Relaxed structures: Im-3m Mo(110) on Pm-3m ScPd3(110)

6 cells of Mo(110) on 2 of ScPd3(110), with [1-1-1] along [1-10]; the film is strained by +2.8% and +2.8% in the plane and −2.2% along its normal. The learned potential PET-MAD placed the film on the substrate, for up to three pairs of terminations. DFT then relaxed up to 6 Å on each side of the interface, with the rest of the substrate held and the rest of the film rigid, and the same atoms of each slab alone.

The interface (Mo36Pd30Sc10), relaxed in r2SCAN+rVV10:
76
Lattice="0 5.6084 0 -7.9315 0 0 0 0 38.4" pbc="T T F"
Pd -7.93 0.001 6.617
Pd -3.965 0.001 6.617
Sc -7.928 2.81 6.698
Sc -3.962 2.81 6.698
Pd -5.947 1.414 7.853
Pd -1.981 1.414 7.853
Pd -5.948 4.198 7.853
Pd -1.983 4.198 7.853
Sc -3.966 0.002 9.326
Sc 0 0.002 9.326
Pd -3.966 2.808 9.312
Pd 0 2.808 9.312
Pd -5.949 1.4 10.709
Pd -1.983 1.4 10.709
Pd -5.949 4.21 10.71
Pd -1.983 4.21 10.71
Pd -3.966 0 12.102
Pd 0 0 12.102
Sc -3.966 2.804 12.102
Sc 0 2.804 12.102
Pd -5.949 1.402 13.504
Pd -1.983 1.402 13.504
Pd -5.949 4.206 13.504
Pd -1.983 4.206 13.504
Pd -3.966 2.803 14.9
Pd 0 2.803 14.903
Sc -3.966 5.607 14.855
Sc 0 5.607 14.88
Pd -5.991 1.414 16.305
Pd -1.946 1.385 16.283
Pd -5.986 4.218 16.284
Pd -1.94 4.188 16.304
Sc -3.966 2.8 17.579
Pd -3.965 5.604 17.596
Sc 0 2.8 17.731
Pd -0.001 5.604 17.834
Pd -5.843 1.165 19.044
Pd -2.071 1.583 18.993
Pd -5.86 4.013 18.992
Pd -2.089 4.43 19.044
Mo -3.969 1.49 21.031
Mo -3.961 4.098 21.032
Mo -1.276 0.391 21.146
Mo -6.691 2.413 21.117
Mo -1.241 3.178 21.117
Mo -6.655 5.2 21.148
Mo -5.285 0.472 23.163
Mo -2.643 2.306 23.184
Mo -5.286 3.283 23.184
Mo -2.645 5.117 23.163
Mo -0.004 1.394 23.265
Mo -7.926 4.197 23.265
Mo -1.332 0.461 25.387
Mo -3.965 1.391 25.37
Mo -6.599 2.316 25.382
Mo -1.332 3.273 25.382
Mo -3.966 4.197 25.37
Mo -6.599 5.127 25.386
Mo -5.287 0.457 27.548
Mo 0.001 1.392 27.548
Mo -2.643 2.327 27.548
Mo -5.287 3.262 27.548
Mo 0.001 4.196 27.548
Mo -2.643 5.131 27.548
Mo -1.319 0.458 29.744
Mo -3.963 1.393 29.744
Mo -6.607 2.327 29.744
Mo -1.319 3.262 29.744
Mo -3.963 4.197 29.744
Mo -6.607 5.132 29.744
Mo -5.284 0.456 31.789
Mo -7.928 1.391 31.789
Mo -2.64 2.326 31.789
Mo -5.284 3.261 31.789
Mo -7.928 4.195 31.789
Mo -2.64 5.13 31.789

The strained slab of Im-3m Mo(110) alone (Mo36), relaxed in r2SCAN+rVV10:
36
Lattice="0 5.6084 0 -7.9315 0 0 0 0 24" pbc="T T F"
Mo -1.322 0.451 6.673
Mo -3.966 1.386 6.673
Mo -6.61 2.321 6.673
Mo -1.322 3.255 6.673
Mo -3.966 4.19 6.673
Mo -6.61 5.125 6.673
Mo -5.288 0.451 8.705
Mo 0 1.386 8.705
Mo -2.644 2.321 8.705
Mo -5.288 3.255 8.705
Mo 0 4.19 8.705
Mo -2.644 5.125 8.705
Mo -1.322 0.451 10.905
Mo -3.966 1.386 10.905
Mo -6.61 2.321 10.905
Mo -1.322 3.255 10.905
Mo -3.966 4.19 10.905
Mo -6.61 5.125 10.905
Mo -5.289 0.451 13.074
Mo -0.001 1.386 13.074
Mo -2.645 2.321 13.074
Mo -5.289 3.256 13.074
Mo -0.001 4.19 13.074
Mo -2.645 5.125 13.074
Mo -1.321 0.452 15.27
Mo -3.965 1.387 15.27
Mo -6.609 2.321 15.27
Mo -1.321 3.256 15.27
Mo -3.965 4.191 15.27
Mo -6.609 5.125 15.27
Mo -5.285 0.45 17.315
Mo -7.929 1.385 17.315
Mo -2.642 2.32 17.315
Mo -5.285 3.255 17.315
Mo -7.929 4.189 17.315
Mo -2.642 5.124 17.315

The interface (Mo36Pd30Sc10), relaxed in r2SCAN+rVV10:
76
Lattice="0 5.6084 0 -7.9315 0 0 0 0 40.32" pbc="T T F"
Pd -5.947 4.182 7.194
Pd -1.981 4.182 7.194
Sc -7.927 5.601 8.436
Sc -3.961 5.601 8.436
Pd -7.929 2.769 8.497
Pd -3.964 2.769 8.497
Pd -5.948 1.384 9.765
Pd -1.982 1.384 9.765
Pd -5.946 4.202 9.848
Pd -1.981 4.202 9.848
Pd -3.965 0.025 11.204
Pd 0.001 0.025 11.204
Sc -7.929 2.805 11.21
Sc -3.963 2.805 11.21
Pd -5.949 1.402 12.598
Pd -1.983 1.402 12.598
Pd -5.949 4.206 12.598
Pd -1.983 4.206 12.598
Sc -3.966 0 14
Sc 0 0 14
Pd -3.966 2.804 14
Pd 0 2.804 14
Pd -5.96 1.419 15.382
Pd -1.972 1.413 15.403
Pd -5.959 4.23 15.387
Pd -1.975 4.213 15.421
Sc -3.99 2.813 16.743
Pd -3.952 0.005 16.788
Sc -7.913 2.825 16.778
Pd -0.015 5.606 16.84
Pd -5.946 1.272 18.096
Pd -5.909 4.069 18.117
Pd -2.003 1.541 18.175
Pd -2.007 4.302 18.207
Sc -3.808 0.301 19.59
Sc -0.322 0.129 19.652
Pd -3.597 3.092 20.05
Pd -0.802 2.938 20.227
Pd -6.124 1.95 20.539
Pd -6.006 4.671 20.589
Mo -2.164 1.83 22.287
Mo -2.176 4.757 22.325
Mo -4.744 0.18 22.518
Mo -7.506 0.912 22.467
Mo -4.73 2.92 22.486
Mo -7.519 3.74 22.485
Mo -0.862 0.05 24.548
Mo -0.864 2.844 24.529
Mo -3.455 3.793 24.535
Mo -3.46 0.996 24.57
Mo -6.148 1.931 24.566
Mo -6.116 4.727 24.567
Mo -4.809 0.05 26.722
Mo -7.449 0.988 26.719
Mo -2.161 1.922 26.73
Mo -4.799 2.858 26.73
Mo -7.457 3.794 26.725
Mo -2.155 4.722 26.728
Mo -0.841 0.051 28.894
Mo -3.484 0.986 28.894
Mo -6.128 1.921 28.894
Mo -0.841 2.855 28.894
Mo -3.484 3.79 28.894
Mo -6.128 4.725 28.894
Mo -4.804 0.052 31.09
Mo -7.448 0.987 31.09
Mo -2.16 1.921 31.09
Mo -4.804 2.856 31.09
Mo -7.448 3.791 31.09
Mo -2.16 4.726 31.09
Mo -0.837 0.05 33.135
Mo -3.481 0.985 33.135
Mo -6.125 1.92 33.135
Mo -0.837 2.854 33.135
Mo -3.481 3.789 33.135
Mo -6.125 4.724 33.135

The interface (Mo36Pd30Sc10), relaxed in r2SCAN+rVV10:
76
Lattice="0 5.6084 0 -7.9315 0 0 0 0 38.4" pbc="T T F"
Pd -5.947 1.388 6.534
Pd -1.982 1.388 6.534
Pd -5.946 4.224 6.533
Pd -1.98 4.224 6.533
Sc -7.928 0.005 7.809
Sc -3.962 0.005 7.809
Pd -7.928 2.809 7.867
Pd -3.962 2.809 7.867
Pd -5.947 1.402 9.256
Pd -1.981 1.402 9.256
Pd -5.947 4.211 9.256
Pd -1.981 4.211 9.256
Pd -7.93 0.003 10.638
Pd -3.965 0.003 10.638
Sc -7.928 2.806 10.61
Sc -3.963 2.806 10.61
Pd -5.949 1.402 12.011
Pd -1.983 1.402 12.011
Pd -5.949 4.206 12.011
Pd -1.983 4.206 12.011
Sc -3.966 0 13.413
Sc 0 0 13.413
Pd -3.966 2.804 13.413
Pd 0 2.804 13.413
Pd -5.949 1.402 14.789
Pd -1.979 1.409 14.842
Pd -5.948 4.207 14.789
Pd -1.986 4.199 14.842
Pd -3.894 0.015 16.199
Sc -3.884 2.814 16.187
Sc -0.081 2.793 16.187
Pd -0.07 5.593 16.199
Pd -5.976 1.402 17.474
Pd -5.919 4.205 17.474
Pd -2.032 1.428 17.894
Pd -1.932 4.18 17.893
Sc -7.777 0.176 18.789
Sc -4.118 5.431 18.789
Pd -4.337 2.608 19.138
Pd -7.558 3 19.137
Mo -5.953 1.322 21.068
Mo -5.935 4.281 21.068
Mo -3.231 0.547 21.246
Mo -0.754 2.211 21.202
Mo -3.198 3.391 21.2
Mo -0.722 5.055 21.247
Mo -4.639 2.362 23.247
Mo -7.245 3.242 23.248
Mo -7.241 0.461 23.279
Mo -1.992 1.401 23.325
Mo -1.96 4.201 23.325
Mo -4.643 5.141 23.278
Mo -5.946 1.397 25.449
Mo -5.937 4.206 25.449
Mo -3.305 0.473 25.457
Mo -0.636 2.341 25.472
Mo -3.316 3.261 25.472
Mo -0.647 5.13 25.457
Mo -7.264 0.465 27.627
Mo -1.976 1.399 27.627
Mo -4.62 2.334 27.627
Mo -7.264 3.269 27.627
Mo -1.976 4.204 27.627
Mo -4.62 5.138 27.627
Mo -3.296 0.465 29.824
Mo -5.94 1.4 29.824
Mo -0.652 2.335 29.824
Mo -3.296 3.269 29.824
Mo -5.94 4.204 29.824
Mo -0.652 5.139 29.824
Mo -7.26 0.464 31.868
Mo -1.973 1.398 31.868
Mo -4.617 2.333 31.868
Mo -7.26 3.268 31.868
Mo -1.973 4.202 31.868
Mo -4.617 5.137 31.868
